Relaxed point defects in MgSc7In8Te16 (C2/m)

Each is one defect in a periodic cell, named by the atoms that it adds and removes. Nearby atoms may have rearranged, and its site needn't be the most stable one. Unless it was free, the lattice is the bulk crystal's, which may come from another functional.

One interstitial H atom (HIn8MgSc7Te16), relaxed in r2SCAN+rVV10 with the lattice free:
33
Lattice="-4.827 0.0108 7.6721 -7.212 8.419 0.0292 -14.5397 -0.1001 -0.0357" pbc="T T T"
Sc -7.244 0.002 0.007
Sc -7.252 4.205 0.024
Sc -14.829 4.26 0.027
Mg -21.708 8.316 -0.007
Sc -17.847 6.021 0.06
H -16.662 4.583 0.497
Te -4.783 -0.002 1.611
Te -15.753 1.999 1.631
Te -12.168 4.162 1.583
Te -19.22 8.292 1.608
Te -8.481 2.109 1.681
Te -4.841 4.163 1.696
Te -8.485 6.279 1.685
Te -15.529 6.487 1.878
In -13.263 1.986 3.716
In -20.541 6.293 3.737
In -5.998 2.028 3.835
In -16.928 4.113 3.84
In -9.757 4.27 3.773
In -16.981 -0.05 3.906
In -9.709 0.023 3.864
In -13.113 6.315 3.942
Te -7.28 4.154 5.698
Te -18.18 2.122 6.039
Te -10.877 2.126 6.019
Te -14.477 4.183 5.985
Te -18.168 6.303 6.034
Te -14.478 8.402 6.031
Te -10.715 6.272 6.138
Te -21.706 8.339 6.055
Sc -15.724 2.065 7.638
Sc -8.417 2.144 7.64
Sc -15.704 6.276 7.649
